Relaxed crystal structures

YAlO3 (Pnma), relaxed in HSE06:
{"group": "Pnma", "cell": {"a": 5.328, "b": 7.36, "c": 5.166}, "sites": [["Y", "4c", 0.0549, 0.25, 0.4873], ["Al", "4a", 0, 0, 0], ["O", "4c", 0.477, 0.25, 0.5856], ["O", "8d", 0.2055, 0.5451, 0.7052]]}

AlBO3 (R-3c), relaxed in HSE06:
{"group": "R-3c", "cell": {"a": 4.458, "c": 13.76}, "sites": [["Al", "6b", 0, 0, 0], ["B", "6a", 0, 0, 0.25], ["O", "18e", 0.3082, 0, 0.25]]}

MgSiO3 (R-3), relaxed in HSE06:
{"group": "R-3", "cell": {"a": 4.724, "c": 13.562}, "sites": [["Mg", "6c", 0, 0, 0.3601], ["Si", "6c", 0, 0, 0.1582], ["O", "18f", 0.322, 0.0365, 0.2401]]}

BeSiO3 (Aem2), relaxed in HSE06:
{"group": "Aem2", "cell": {"a": 5.257, "b": 8.68, "c": 4.636}, "sites": [["Be", "4b", 0.5, 0, 0.172], ["Si", "4c", 0.1782, 0.25, 0.3649], ["O", "4c", 0.0925, 0.25, 0.0303], ["O", "8d", 0.3459, 0.0966, 0.4218]]}

BeO (P42/mnm), relaxed in HSE06:
{"group": "P4_2/mnm", "cell": {"a": 4.598, "c": 2.678}, "sites": [["Be", "4g", 0.3267, 0.6733, 0], ["O", "4f", 0.3113, 0.3113, 0]]}

BeO (P63mc), relaxed in HSE06:
{"group": "P6_3mc", "cell": {"a": 2.686, "c": 4.359}, "sites": [["Be", "2b", "1/3", "2/3", 0], ["O", "2b", "1/3", "2/3", 0.3779]]}

LiPO3 (Aem2), relaxed in HSE06:
{"group": "Aem2", "cell": {"a": 5.38, "b": 9.336, "c": 4.802}, "sites": [["Li", "4b", 0.5, 0, 0.071], ["P", "4c", 0.1747, 0.25, 0.2822], ["O", "4c", 0.0687, 0.25, -0.0294], ["O", "8d", 0.3115, 0.1135, 0.3221]]}

BeSiO3 (I-42d), relaxed in HSE06:
{"group": "I-42d", "cell": {"a": 9.418, "c": 4.6}, "sites": [["Be", "4a", 0, 0, 0], ["Be", "4b", 0, 0, 0.5], ["Si", "8d", 0.1474, 0.25, 0.125], ["O", "8d", 0.8086, 0.25, 0.125], ["O", "16e", 0.06, 0.1113, 0.2416]]}

LiPO3 (I-42d), relaxed in HSE06:
{"group": "I-42d", "cell": {"a": 9.916, "c": 4.673}, "sites": [["Li", "4a", 0, 0, 0], ["Li", "4b", 0, 0, 0.5], ["P", "8d", 0.1543, 0.25, 0.125], ["O", "8d", 0.8036, 0.25, 0.125], ["O", "16e", 0.0804, 0.1302, 0.2344]]}

LiPO3 (P212121), relaxed in HSE06:
{"group": "P2_12_12_1", "cell": {"a": 4.279, "b": 6.184, "c": 9.648}, "sites": [["Li", "4a", 0.0807, 0.6508, 0.1035], ["P", "4a", 0.0877, 0.1278, 0.0686], ["O", "4a", -0.0497, 0.1476, 0.2073], ["O", "4a", 0.2395, 0.9225, 0.0234], ["O", "4a", 0.3204, 0.329, 0.0471]]}

NaPO3 (P212121), relaxed in HSE06:
{"group": "P2_12_12_1", "cell": {"a": 4.169, "b": 6.681, "c": 9.805}, "sites": [["Na", "4a", 0.288, 0.649, 0.1453], ["P", "4a", 0.286, 0.1374, 0.0712], ["O", "4a", 0.1517, 0.1701, 0.2091], ["O", "4a", 0.4416, 0.9445, 0.0367], ["O", "4a", 0.527, 0.3236, 0.0476]]}

LiPO3 (C2221), relaxed in HSE06:
{"group": "C222_1", "cell": {"a": 5.099, "b": 11.422, "c": 4.174}, "sites": [["Li", "4b", 0, 0.2348, 0.25], ["P", "4b", 0, 0.5862, 0.25], ["O", "4a", 0.3597, 0, 0], ["O", "8c", 0.2035, 0.3453, 0.9236]]}

LuAlO3 (Pnma), relaxed in HSE06:
{"group": "Pnma", "cell": {"a": 5.33, "b": 7.307, "c": 5.1}, "sites": [["Lu", "4c", 0.0628, 0.25, 0.4842], ["Al", "4a", 0, 0, 0], ["O", "4c", 0.4711, 0.25, 0.5959], ["O", "8d", 0.2012, 0.5499, 0.6999]]}
